Relaxed crystal structures

NaTi2(AsO4)3 (R-3c), relaxed in HSE06:
{"group": "R-3c", "cell": {"a": 8.868, "c": 22.23}, "sites": [["Na", "6b", 0, 0, 0], ["Ti", "12c", 0, 0, 0.1429], ["As", "18e", 0.2867, 0, 0.25], ["O", "36f", 0.0215, 0.1902, 0.1884], ["O", "36f", 0.028, 0.1833, 0.9144]]}

TlTiO(AsO4) (Pna21), relaxed in HSE06:
{"group": "Pna2_1", "cell": {"a": 13.291, "b": 6.68, "c": 10.79}, "sites": [["Tl", "4a", 0.1024, 0.2039, 0], ["Tl", "4a", 0.1184, 0.7893, 0.2423], ["Ti", "4a", 0.1303, 0.5067, 0.5716], ["Ti", "4a", 0.245, 0.7706, 0.8246], ["As", "4a", 0.0021, 0.3331, 0.3144], ["As", "4a", 0.1813, 0.0096, 0.5633], ["O", "4a", 0.0098, 0.5417, 0.679], ["O", "4a", 0.0148, 0.4987, 0.429], ["O", "4a", 0.0985, 0.8173, 0.837], ["O", "4a", 0.1071, 0.193, 0.2979], ["O", "4a", 0.1096, 0.2102, 0.5929], ["O", "4a", 0.1127, 0.8071, 0.5263], ["O", "4a", 0.2204, 0.4521, 0.4371], ["O", "4a", 0.2161, 0.5622, 0.6873], ["O", "4a", 0.2443, 0.4654, 0.1869], ["O", "4a", 0.239, 0.5489, 0.9432]]}

K2Ti(AsO4)2 (P-3), relaxed in HSE06:
{"group": "P-3", "cell": {"a": 5.145, "c": 9.206}, "sites": [["K", "2d", "1/3", "2/3", 0.3545], ["Ti", "1a", 0, 0, 0], ["As", "2d", "1/3", "2/3", 0.8201], ["O", "2d", "1/3", "2/3", 0.6399], ["O", "6g", 0.0527, 0.331, 0.8774]]}

CsTiO(AsO4) (Pna21), relaxed in HSE06:
{"group": "Pna2_1", "cell": {"a": 13.506, "b": 6.868, "c": 10.722}, "sites": [["Cs", "4a", 0.1103, 0.1954, 0], ["Cs", "4a", 0.1137, 0.7862, 0.2443], ["Ti", "4a", 0.1298, 0.5025, 0.5883], ["Ti", "4a", 0.2502, 0.2642, 0.3378], ["As", "4a", 0.0008, 0.6696, 0.8324], ["As", "4a", 0.1779, 0.0035, 0.5795], ["O", "4a", 0.0159, 0.4812, 0.4519], ["O", "4a", 0.0169, 0.538, 0.7008], ["O", "4a", 0.1027, 0.1972, 0.3071], ["O", "4a", 0.1022, 0.81, 0.8554], ["O", "4a", 0.1114, 0.203, 0.6154], ["O", "4a", 0.1126, 0.8032, 0.5424], ["O", "4a", 0.2166, 0.4396, 0.4516], ["O", "4a", 0.2176, 0.5625, 0.6993], ["O", "4a", 0.2461, 0.4532, 0.2002], ["O", "4a", 0.2468, 0.5485, 0.956]]}

Pb2TiO(AsO4)2 (P21/c), relaxed in HSE06:
{"group": "P2_1/c", "cell": {"a": 6.86, "b": 16.696, "c": 7.335, "beta": 113.6}, "sites": [["Pb", "4e", 0.2146, 0.0625, 0.4422], ["Pb", "4e", 0.2711, 0.6206, 0.5722], ["Ti", "4e", 0.2371, 0.244, 0.7084], ["As", "4e", 0.2313, 0.0791, 0.9779], ["As", "4e", 0.2632, 0.6634, 0.0345], ["O", "4e", 0.0055, 0.0392, 0.8201], ["O", "4e", 0.0643, 0.7169, 0.8565], ["O", "4e", 0.1595, 0.6053, 0.1585], ["O", "4e", 0.1687, 0.1421, 0.1336], ["O", "4e", 0.2351, 0.214, 0.4828], ["O", "4e", 0.335, 0.1359, 0.8449], ["O", "4e", 0.3899, 0.6067, 0.9258], ["O", "4e", 0.3999, 0.015, 0.135], ["O", "4e", 0.4436, 0.7305, 0.1829]]}

Sr2TiO(AsO4)2 (P21/c), relaxed in HSE06:
{"group": "P2_1/c", "cell": {"a": 6.937, "b": 16.339, "c": 7.257, "beta": 115.92}, "sites": [["Sr", "4e", 0.25, 0.0474, 0.496], ["Sr", "4e", 0.2472, 0.6235, 0.505], ["Ti", "4e", 0.2492, 0.2456, 0.7254], ["As", "4e", 0.2491, 0.0766, 0.9985], ["As", "4e", 0.2512, 0.6613, 0.0045], ["O", "4e", 0.0514, 0.0214, 0.8282], ["O", "4e", 0.058, 0.724, 0.8363], ["O", "4e", 0.1456, 0.6012, 0.1229], ["O", "4e", 0.1598, 0.139, 0.1345], ["O", "4e", 0.2456, 0.2107, 0.5025], ["O", "4e", 0.347, 0.1366, 0.8664], ["O", "4e", 0.3628, 0.6021, 0.8901], ["O", "4e", 0.4361, 0.0176, 0.1687], ["O", "4e", 0.4355, 0.7282, 0.1648]]}

Pb2TiO(AsO4)2 (C2/c), relaxed in HSE06:
{"group": "C2/c", "cell": {"a": 7.658, "b": 16.655, "c": 6.881, "beta": 120.75}, "sites": [["Pb", "4e", 0, 0.5629, 0.25], ["Pb", "4e", 0, 0.1146, 0.25], ["Ti", "4c", 0.25, 0.25, 0], ["As", "4e", 0, 0.922, 0.25], ["As", "4e", 0, 0.3365, 0.25], ["O", "4e", 0, 0.7146, 0.25], ["O", "8f", 0.8367, 0.022, 0.7802], ["O", "8f", 0.8348, 0.7243, 0.777], ["O", "8f", 0.119, 0.6057, 0.9811], ["O", "8f", 0.1413, 0.1387, 0.9794]]}

Na4Sr2TiAs4 (Cc), relaxed in HSE06:
{"group": "Cc", "cell": {"a": 9.542, "b": 16.623, "c": 7.585, "beta": 90.63}, "sites": [["Na", "4a", 0, 0.0692, 0], ["Na", "4a", 0.0937, 0.2331, 0.6843], ["Na", "4a", 0.0939, 0.4254, 0.5327], ["Na", "4a", 0.3045, 0.3589, 0.02], ["Sr", "4a", 0.0043, 0.2618, 0.1879], ["Sr", "4a", 0.2926, 0.0282, 0.6845], ["Ti", "4a", 0.3033, 0.1677, 0.297], ["As", "4a", 0.01, 0.4059, 0.9099], ["As", "4a", 0.0864, 0.0953, 0.3911], ["As", "4a", 0.2978, 0.1636, 0.9715], ["As", "4a", 0.2962, 0.307, 0.3991]]}

Na4Sr2TiAs4 (Cmc21), relaxed in HSE06:
{"group": "Cmc2_1", "cell": {"a": 9.568, "b": 16.557, "c": 7.616}, "sites": [["Na", "4a", 0, 0.0314, 0.685], ["Na", "4a", 0, 0.3685, 0.015], ["Na", "8b", 0.2783, 0.0659, 0.0176], ["Sr", "8b", 0.2097, 0.2343, 0.6841], ["Ti", "4a", 0, 0.163, 0.2972], ["As", "4a", 0, 0.1734, 0.9726], ["As", "4a", 0, 0.3079, 0.4021], ["As", "8b", 0.2139, 0.0975, 0.3975]]}

Pb2TiO(AsO4)2 (C2/c), relaxed in r2SCAN:
{"group": "C2/c", "cell": {"a": 7.654, "b": 16.556, "c": 6.874, "beta": 120.85}, "sites": [["Pb", "4e", 0, 0.558, 0.25], ["Pb", "4e", 0, 0.118, 0.25], ["Ti", "4c", 0.25, 0.25, 0], ["As", "4e", 0, 0.9233, 0.25], ["As", "4e", 0, 0.3374, 0.25], ["O", "4e", 0, 0.7138, 0.25], ["O", "8f", 0.8345, 0.0208, 0.779], ["O", "8f", 0.8316, 0.7242, 0.7717], ["O", "8f", 0.1179, 0.6037, 0.9813], ["O", "8f", 0.1411, 0.138, 0.9809]]}
